Relaxed structures: Pm-3m YbHg(100) on R-3m KLaO2(10-14)

2 cells of YbHg(100) on 1 of KLaO2(10-14), with [010] along [1-210]; the film is strained by +3.1% and +1.8% in the plane and −2.8% along its normal. The learned potential PET-MAD placed the film on the substrate, for up to three pairs of terminations. DFT then relaxed up to 6 Å on each side of the interface, with the rest of the substrate held and the rest of the film rigid, and the same atoms of each slab alone.

The interface (8 Hg, 7 K, 7 La, 14 O and 8 Yb atoms), relaxed in r2SCAN+rVV10:
44
Lattice="3.7033 0 0 0 7.5034 0 0 0 44.8" pbc="T T F"
K 0.004 4.115 6.83
O 1.85 6.309 6.925
La 3.703 0.26 6.99
O 1.851 1.926 7.175
O 0.002 0.546 9.325
La 1.849 2.17 9.53
K 1.853 5.883 9.591
O 3.702 3.742 9.771
O 1.852 2.35 12.005
K 0 0.192 12.201
La 0 3.944 12.201
O 1.852 5.538 12.396
O 0 4.178 14.641
K 1.852 2.02 14.836
La 1.852 5.772 14.836
O 0 7.366 15.031
O 1.852 6.005 17.276
La 0 0.096 17.471
K 0 3.848 17.471
O 1.852 1.69 17.667
O 0.001 0.33 19.922
La 1.853 1.909 20.119
K 1.852 5.664 20.076
O 0.001 3.504 20.313
K 0.004 7.467 22.645
O 1.855 2.144 22.655
La 0.003 3.811 22.714
O 1.855 5.34 22.941
Yb 1.855 1.872 25.105
Yb 1.856 5.656 25.207
Hg 0.004 0.045 26.749
Hg 0.004 3.731 26.687
Yb 1.856 1.899 28.575
Yb 1.856 5.633 28.58
Hg 0.004 0.015 30.349
Hg 0.004 3.767 30.349
Yb 1.856 1.891 32.117
Yb 1.856 5.643 32.117
Hg 0.007 0.019 33.96
Hg 0.007 3.771 33.96
Yb 1.856 1.888 35.812
Yb 1.856 5.64 35.812
Hg 0.006 0.01 37.624
Hg 0.006 3.762 37.624

The strained slab of Pm-3m YbHg(100) alone (8 Hg and 8 Yb atoms), relaxed in r2SCAN+rVV10:
16
Lattice="3.7033 0 0 0 7.5034 0 0 0 25.92" pbc="T T F"
Yb 1.856 1.889 6.911
Yb 1.856 5.641 6.91
Hg 0.004 0.013 8.523
Hg 0.004 3.765 8.523
Yb 1.856 1.889 10.348
Yb 1.856 5.641 10.349
Hg 0.004 0.013 12.117
Hg 0.004 3.765 12.117
Yb 1.856 1.889 13.885
Yb 1.856 5.641 13.885
Hg 0.007 0.017 15.728
Hg 0.007 3.769 15.728
Yb 1.856 1.886 17.58
Yb 1.856 5.638 17.58
Hg 0.006 0.008 19.392
Hg 0.006 3.76 19.392

The interface (8 Hg, 7 K, 7 La, 14 O and 8 Yb atoms), relaxed in r2SCAN+rVV10:
44
Lattice="3.7033 0 0 0 7.5034 0 0 0 44.8" pbc="T T F"
K 0.004 4.115 6.657
La 3.703 0.26 6.818
O 1.85 6.309 6.753
O 1.851 1.926 7.003
O 0.002 0.546 9.152
La 1.849 2.17 9.358
K 1.853 5.883 9.419
O 3.702 3.742 9.599
O 1.852 2.35 11.833
K 0 0.192 12.029
La 0 3.944 12.029
O 1.852 5.538 12.224
O 0 4.178 14.469
K 1.852 2.02 14.664
La 1.852 5.772 14.664
O 0 7.366 14.859
O 1.852 6.005 17.104
La 0 0.096 17.299
K 0 3.848 17.299
O 1.852 1.69 17.495
O 0.001 0.32 19.743
La 1.853 1.894 19.959
K 1.853 5.666 19.958
O 0.002 3.513 20.228
O 1.854 2.126 22.334
La 0.002 3.718 22.59
O 1.854 5.257 22.644
K 0.003 7.462 22.676
Hg 1.856 5.561 25.093
Hg 1.857 1.885 25.218
Yb 0.005 7.438 26.848
Yb 0.005 3.733 26.899
Hg 1.857 1.823 28.675
Hg 1.857 5.593 28.703
Yb 0.006 3.709 30.408
Yb 0.006 7.46 30.408
Hg 1.857 1.833 32.176
Hg 1.857 5.584 32.176
Yb 0.007 3.707 34.066
Yb 0.007 7.458 34.066
Hg 1.86 1.835 36.009
Hg 1.86 5.586 36.009
Yb 0.007 3.707 37.765
Yb 0.007 7.459 37.765

The strained slab of Pm-3m YbHg(100) alone (8 Hg and 8 Yb atoms), relaxed in r2SCAN+rVV10:
16
Lattice="3.7033 0 0 0 7.5034 0 0 0 25.92" pbc="T T F"
Hg 1.861 1.817 6.84
Hg 1.861 5.585 6.84
Yb 0.009 3.701 8.506
Yb 0.009 7.453 8.514
Hg 1.86 1.828 10.284
Hg 1.861 5.576 10.284
Yb 0.009 3.702 12.044
Yb 0.009 7.453 12.044
Hg 1.86 1.826 13.812
Hg 1.86 5.577 13.812
Yb 0.01 3.7 15.703
Yb 0.01 7.451 15.703
Hg 1.863 1.828 17.645
Hg 1.863 5.579 17.645
Yb 0.009 3.7 19.401
Yb 0.009 7.452 19.401
